Relaxed structures: I41md NbAs(001) on P63mc ZnO(11-20)

5 cells of NbAs(001) on 2 of ZnO(11-20), with [120] along [1-101]; the film is strained by +2.5% and −4.7% in the plane and +1.5% along its normal. The learned potential PET-MAD placed the film on the substrate, for up to three pairs of terminations. DFT then relaxed up to 6 Å on each side of the interface, with the rest of the substrate held and the rest of the film rigid, and the same atoms of each slab alone.

The interface (20 As, 20 Nb, 56 O and 56 Zn atoms), relaxed in r2SCAN+rVV10:
152
Lattice="5.2019 5.5981 0 -5.2019 5.5981 0 0 0 46.08" pbc="T T F"
O 0.642 4.628 6.686
O -1.96 6.578 6.684
O 3.242 6.578 6.684
O 0.642 10.227 6.686
Zn -0.137 0.711 6.929
Zn -2.737 4.895 6.932
Zn 2.465 4.895 6.932
Zn -0.137 6.309 6.929
O 0.631 1.843 8.305
Zn 0 3.692 8.253
O -1.97 3.761 8.304
O 3.232 3.761 8.304
O 0.631 7.442 8.305
Zn -2.601 7.509 8.254
Zn 2.601 7.509 8.254
Zn 0 9.29 8.253
Zn -0.009 0.916 9.935
Zn -2.609 4.683 9.937
O 0.618 4.651 9.903
Zn 2.592 4.683 9.937
O -1.984 6.548 9.902
Zn -0.009 6.514 9.935
O 3.218 6.548 9.902
O 0.618 10.249 9.903
O 0.627 1.866 11.524
O -1.973 3.732 11.524
Zn 0.002 3.732 11.524
O 3.228 3.732 11.524
Zn -2.599 7.464 11.524
O 0.627 7.464 11.524
Zn 2.603 7.464 11.524
Zn 0.002 9.33 11.524
Zn 0.002 0.933 13.14
Zn -2.599 4.665 13.14
O 0.627 4.665 13.14
Zn 2.603 4.665 13.14
O -1.974 6.531 13.14
Zn 0.002 6.531 13.14
O 3.228 6.531 13.14
O 0.627 10.263 13.14
O 0.627 1.866 14.756
O -1.973 3.732 14.756
Zn 0.002 3.732 14.756
O 3.228 3.732 14.756
Zn -2.599 7.464 14.756
O 0.627 7.464 14.756
Zn 2.603 7.464 14.756
Zn 0.002 9.33 14.756
Zn 0.002 0.933 16.372
Zn -2.599 4.665 16.372
O 0.627 4.665 16.372
Zn 2.603 4.665 16.372
O -1.974 6.531 16.372
Zn 0.002 6.531 16.372
O 3.228 6.531 16.372
O 0.627 10.263 16.372
O 0.627 1.866 17.988
O -1.973 3.732 17.988
Zn 0.002 3.732 17.988
O 3.228 3.732 17.988
Zn -2.599 7.464 17.988
O 0.627 7.464 17.988
Zn 2.603 7.464 17.988
Zn 0.002 9.33 17.988
Zn 0.002 0.933 19.604
Zn -2.599 4.665 19.604
O 0.627 4.665 19.604
Zn 2.603 4.665 19.604
O -1.974 6.531 19.604
Zn 0.002 6.531 19.604
O 3.228 6.531 19.604
O 0.627 10.263 19.604
O 0.627 1.866 21.221
O -1.973 3.732 21.221
Zn 0.002 3.732 21.221
O 3.228 3.732 21.221
Zn -2.599 7.464 21.221
O 0.627 7.464 21.221
Zn 2.603 7.464 21.221
Zn 0.002 9.33 21.221
O 0.61 4.667 22.833
Zn 2.582 4.669 22.803
O -1.979 6.516 22.813
Zn -0.014 6.535 22.813
O 3.237 6.525 22.831
O 0.652 10.299 22.791
Zn 0.012 0.952 22.867
Zn -2.583 4.652 22.867
Zn -0.073 3.713 24.42
O 3.268 3.659 24.356
Zn -2.662 7.424 24.415
O 0.654 7.523 24.384
Zn 2.627 7.485 24.425
Zn 0.039 9.386 24.395
O 0.58 1.872 24.535
O -2.032 3.753 24.549
Zn 2.663 4.713 25.836
O 0.702 4.707 25.893
O -1.958 6.362 25.895
Zn 0.006 6.502 25.877
O 3.221 6.568 26.049
O 0.56 10.4 25.988
Zn 0.007 1.123 26.309
Zn -2.674 4.534 26.3
Zn -0.289 9.643 27.538
O 2.906 3.733 27.571
Zn -1.958 7.232 27.593
Zn 2.283 7.007 27.729
O 0.223 7.501 27.661
Zn 0.655 4.17 27.759
O 0.398 2.172 27.987
O -2.586 3.415 27.995
Nb 3.058 4.938 29.442
Nb -1.089 2.781 29.501
Nb -0.03 6.213 29.451
Nb 1.15 9.4 29.624
Nb -3.353 7.322 29.689
As -0.113 0.415 30.542
As -2.093 5.118 30.538
As -1.105 8.37 30.522
As 0.954 3.99 30.578
As 2.076 7.157 30.576
Nb 2.549 3.34 32.537
Nb -3.696 5.575 32.536
Nb 0.465 7.813 32.53
Nb -0.584 4.462 32.569
Nb 3.596 6.688 32.576
As 0.474 2.218 33.547
As -2.665 3.336 33.547
As -1.617 6.704 33.543
As -0.57 10.045 33.545
As 1.505 5.575 33.555
Nb -0.054 0.538 35.485
Nb 0.987 3.897 35.485
Nb -2.134 5.016 35.485
Nb 2.027 7.255 35.485
Nb -1.094 8.375 35.485
As -1.094 2.775 36.501
As 3.068 5.015 36.501
As -0.053 6.134 36.501
As -3.174 7.254 36.501
As 0.987 9.493 36.501
Nb 0.468 2.213 38.52
Nb -2.653 3.333 38.52
Nb 1.509 5.572 38.52
Nb -1.612 6.691 38.52
Nb -0.572 10.05 38.52
As 2.547 3.332 39.47
As -0.574 4.451 39.47
As -3.695 5.571 39.47
As 3.588 6.691 39.47
As 0.467 7.81 39.47

The strained slab of I41md NbAs(001) alone (20 As and 20 Nb atoms), relaxed in r2SCAN+rVV10:
40
Lattice="5.2019 5.5981 0 -5.2019 5.5981 0 0 0 23.04" pbc="T T F"
Nb -1.1 2.789 6.55
Nb 3.062 5.028 6.55
Nb -0.059 6.147 6.55
Nb -3.18 7.267 6.55
Nb 0.981 9.506 6.55
As -0.059 0.549 7.418
As 0.981 3.908 7.418
As -2.14 5.028 7.418
As 2.021 7.267 7.418
As -1.1 8.387 7.418
Nb 2.542 3.348 9.43
Nb -0.58 4.468 9.43
Nb -3.701 5.588 9.43
Nb 3.582 6.707 9.43
Nb 0.461 7.827 9.43
As 0.461 2.229 10.428
As -2.66 3.348 10.428
As 1.501 5.588 10.428
As -1.62 6.707 10.428
As -0.58 10.066 10.428
Nb -0.059 0.549 12.36
Nb 0.981 3.908 12.36
Nb -2.14 5.028 12.36
Nb 2.022 7.267 12.36
Nb -1.1 8.387 12.36
As -1.099 2.787 13.376
As 3.062 5.026 13.376
As -0.059 6.146 13.376
As -3.18 7.265 13.376
As 0.982 9.505 13.376
Nb 0.463 2.225 15.395
Nb -2.658 3.344 15.395
Nb 1.503 5.583 15.395
Nb -1.618 6.703 15.395
Nb -0.577 10.062 15.395
As 2.542 3.343 16.345
As -0.579 4.463 16.345
As -3.7 5.582 16.345
As 3.582 6.702 16.345
As 0.461 7.822 16.345
